Relaxed structures from a DFT study of one Fe atom on free-standing monolayer h-BN with a four-atom hole (one N and its three neighbours) whose 6 rim atoms are replaced by O

They can include metastable forms and reference structures, such as a clean host or a free molecule. Learned potentials proposed many of the starting structures, and made any amorphous part.

A slab (B33FeN29O6, net moment 2 μB), relaxed in r2SCAN+rVV10:
69
Lattice="14.9964 0 0 -7.4982 12.9873 0 0 0 14" pbc="T T F"
O 6.151 10.792 6.132
O 4.948 12.913 6.107
B 11.272 0.676 6.306
N 11.312 2.13 6.347
N 7.509 8.721 6.306
B 6.23 9.423 6.285
B 8.783 9.428 6.338
O -6.136 10.81 6.349
B 3.72 0.658 6.441
B 6.251 0.712 6.446
B 8.76 0.714 6.418
N 6.239 2.155 6.428
N 8.767 2.157 6.386
B 4.966 2.856 6.446
B 7.502 2.877 6.402
B 10.034 2.864 6.371
B 12.552 2.881 6.436
N -2.484 4.32 6.429
N 4.994 4.309 6.442
N 7.503 4.322 6.388
N 10.012 4.314 6.378
B 6.251 5.046 6.407
B 8.754 5.047 6.376
B 11.256 5.042 6.398
N -3.742 6.485 6.4
N 6.261 6.5 6.388
N 8.75 6.5 6.362
B -2.492 7.208 6.44
B 5.008 7.215 6.432
B 10.004 7.214 6.376
B 7.505 7.251 6.353
N -2.483 8.645 6.447
N -4.986 8.658 6.372
N 5.006 8.658 6.417
B -3.728 9.362 6.415
N -3.713 10.799 6.423
B -4.957 11.515 6.393
B 4.996 11.514 6.38
O -4.936 12.89 6.404
N -2.496 12.972 6.449
N 2.513 12.976 6.398
N 3.689 2.118 6.465
O 1.203 2.245 6.547
B 0.012 2.918 6.537
B 2.444 2.871 6.505
N 0.003 4.348 6.5
N 2.496 4.318 6.499
B 3.752 5.04 6.474
B -1.245 5.059 6.471
B 1.259 5.057 6.504
N -1.242 6.493 6.472
N 1.259 6.493 6.507
N 3.758 6.485 6.478
B 0.01 7.212 6.499
B 2.511 7.21 6.503
N 2.506 8.649 6.515
N 0.011 8.651 6.506
B -1.236 9.37 6.479
B 1.259 9.373 6.516
B 3.752 9.372 6.485
N -1.231 10.812 6.475
N 1.257 10.815 6.501
N 3.742 10.81 6.498
B -2.476 11.529 6.45
B 0.013 11.538 6.479
B 2.504 11.532 6.472
N 0.009 12.983 6.454
O -1.204 2.233 6.554
Fe 13.551 0.166 7.893

A slab (B33FeN29O6, net moment 2 μB), relaxed in r2SCAN+rVV10:
69
Lattice="14.9964 0 0 -7.4982 12.9873 0 0 0 14" pbc="T T F"
O -1.219 2.247 6.15
O -6.163 10.81 6.144
O 6.126 10.809 6.134
O 4.925 12.89 6.135
B 3.708 0.67 6.186
B 6.228 0.713 6.193
B 8.737 0.711 6.191
B 11.266 0.658 6.164
N 3.674 2.122 6.164
N 11.294 2.117 6.164
O 1.187 2.232 6.184
N 6.219 2.154 6.177
N 8.747 2.153 6.178
B -0.029 2.92 6.199
B 2.433 2.877 6.187
B 4.951 2.859 6.174
B 7.484 2.875 6.178
B 10.019 2.855 6.176
B 12.539 2.871 6.173
N -0.015 4.348 6.216
N 2.474 4.316 6.194
N 4.974 4.31 6.177
N 7.482 4.321 6.175
N 9.991 4.308 6.183
N 12.488 4.318 6.199
B 3.73 5.038 6.192
B 6.231 5.045 6.178
B 8.734 5.044 6.181
B 11.234 5.037 6.199
B -1.27 5.055 6.219
B 1.235 5.056 6.219
N -1.268 6.491 6.232
N 1.234 6.49 6.23
N 3.733 6.483 6.202
N 6.237 6.499 6.177
N 8.726 6.499 6.182
N 11.228 6.483 6.211
B -2.519 7.205 6.227
B -0.018 7.209 6.238
B 2.483 7.205 6.221
B 4.983 7.212 6.19
B 9.979 7.211 6.199
B 7.481 7.251 6.175
N -2.512 8.645 6.232
N -0.019 8.648 6.242
N 2.475 8.643 6.224
N 4.977 8.656 6.187
N 7.48 8.723 6.162
N 9.983 8.657 6.198
B -3.756 9.361 6.218
B -1.265 9.369 6.239
B 1.228 9.368 6.234
B 3.719 9.362 6.206
B 6.202 9.429 6.162
B 8.755 9.425 6.169
N -3.741 10.801 6.216
N -1.262 10.812 6.231
N 1.223 10.81 6.225
N 3.704 10.798 6.198
B -4.985 11.504 6.196
B -2.503 11.53 6.219
B -0.018 11.537 6.222
B 2.468 11.529 6.206
B 4.947 11.515 6.16
O -4.972 12.9 6.179
N -2.524 12.973 6.194
N -0.018 12.98 6.203
N 2.486 12.971 6.188
Fe 1.079 0.614 7.866

A slab (B33FeN29O6, net moment 2 μB), relaxed in r2SCAN+rVV10:
69
Lattice="14.9964 0 0 -7.4982 12.9873 0 0 0 14" pbc="T T F"
Fe 13.914 0.625 6.14
N 0.006 8.654 7.746
B 3.718 0.663 7.832
B 6.248 0.716 7.804
B 8.757 0.718 7.803
B 11.277 0.675 7.812
N 3.69 2.123 7.835
N 11.31 2.127 7.835
O -1.199 2.238 7.82
N 6.238 2.158 7.819
N 8.765 2.159 7.82
B 0.017 2.925 7.802
B 2.445 2.877 7.828
B 4.965 2.86 7.822
B 7.5 2.881 7.82
B 10.033 2.865 7.824
B 12.551 2.882 7.813
N -2.487 4.322 7.802
N 2.496 4.323 7.798
N 4.994 4.314 7.816
N 7.502 4.326 7.823
N 10.01 4.315 7.82
N 0.003 4.353 7.78
B 3.75 5.043 7.798
B 6.25 5.049 7.817
B 11.254 5.043 7.803
B -1.247 5.061 7.775
B 1.258 5.061 7.776
B 8.753 5.05 7.82
N -3.746 6.488 7.791
N -1.246 6.495 7.76
N 1.256 6.496 7.76
N 3.756 6.489 7.785
N 6.259 6.505 7.816
N 8.747 6.505 7.819
B -2.495 7.21 7.769
B 0.006 7.214 7.751
B 2.506 7.21 7.766
B 5.006 7.217 7.798
B 10.001 7.217 7.804
B 7.503 7.256 7.822
N -2.487 8.648 7.765
N 2.5 8.65 7.76
N -4.99 8.662 7.806
N 5.001 8.663 7.798
N 7.504 8.729 7.834
B -3.731 9.367 7.785
B -1.241 9.374 7.755
B 1.253 9.374 7.751
B 3.744 9.367 7.776
B 6.229 9.43 7.828
B 8.782 9.434 7.832
N -3.716 10.803 7.793
N -1.236 10.816 7.765
N 1.249 10.817 7.76
N 3.729 10.807 7.78
B -4.96 11.521 7.833
B -2.48 11.534 7.785
B 0.005 11.542 7.769
B 2.491 11.535 7.775
B 4.973 11.509 7.802
O 4.96 12.905 7.82
N -2.498 12.976 7.806
N 0.006 12.986 7.791
N 2.511 12.978 7.802
O 1.207 2.252 7.856
O -6.139 10.814 7.86
O 6.15 10.815 7.855
O -4.937 12.895 7.86

A slab (B33FeN29O6, net moment 2 μB), relaxed in r2SCAN+rVV10:
69
Lattice="14.9964 0 0 -7.4982 12.9873 0 0 0 14" pbc="T T F"
O -6.138 10.814 6.131
O -4.937 12.895 6.131
B 3.718 0.663 6.162
B 6.248 0.716 6.193
B 8.757 0.718 6.198
B 11.277 0.675 6.193
N 3.69 2.123 6.165
N 11.31 2.127 6.171
O -1.199 2.238 6.186
N 6.238 2.158 6.18
N 8.765 2.159 6.18
O 1.207 2.252 6.153
B 0.017 2.925 6.206
B 2.445 2.877 6.177
B 4.965 2.86 6.178
B 7.5 2.881 6.18
B 10.033 2.865 6.178
B 12.551 2.882 6.193
N -2.487 4.322 6.202
N 2.496 4.323 6.208
N 4.994 4.314 6.185
N 7.502 4.326 6.176
N 10.01 4.315 6.18
N 0.003 4.353 6.228
B 3.75 5.043 6.206
B 6.25 5.049 6.183
B 11.254 5.044 6.198
B -1.247 5.061 6.229
B 1.258 5.061 6.23
B 8.753 5.05 6.18
N -3.746 6.488 6.207
N -1.246 6.496 6.241
N 1.256 6.496 6.244
N 3.756 6.489 6.22
N 6.259 6.505 6.185
N 8.747 6.505 6.18
B -2.495 7.21 6.229
B 2.506 7.21 6.239
B 5.006 7.217 6.206
B 10.001 7.217 6.193
B 7.503 7.256 6.177
N -2.487 8.648 6.23
N 2.5 8.65 6.245
N -4.989 8.661 6.188
N 5.002 8.663 6.207
N 7.504 8.729 6.165
B -3.731 9.367 6.207
B -1.241 9.374 6.241
B 3.744 9.367 6.23
B 6.229 9.43 6.176
B 8.782 9.434 6.162
N -3.716 10.803 6.197
N -1.236 10.816 6.23
N 1.249 10.817 6.242
N 3.729 10.807 6.229
O 6.151 10.815 6.151
B -4.959 11.521 6.158
B -2.48 11.534 6.207
B 0.006 11.542 6.229
B 2.491 11.535 6.23
B 4.973 11.509 6.206
O 4.96 12.906 6.186
N -2.498 12.976 6.188
N 0.006 12.986 6.207
N 2.511 12.979 6.202
B 0.006 7.214 6.25
N 0.006 8.654 6.253
B 1.253 9.374 6.251
Fe 13.909 0.624 7.869
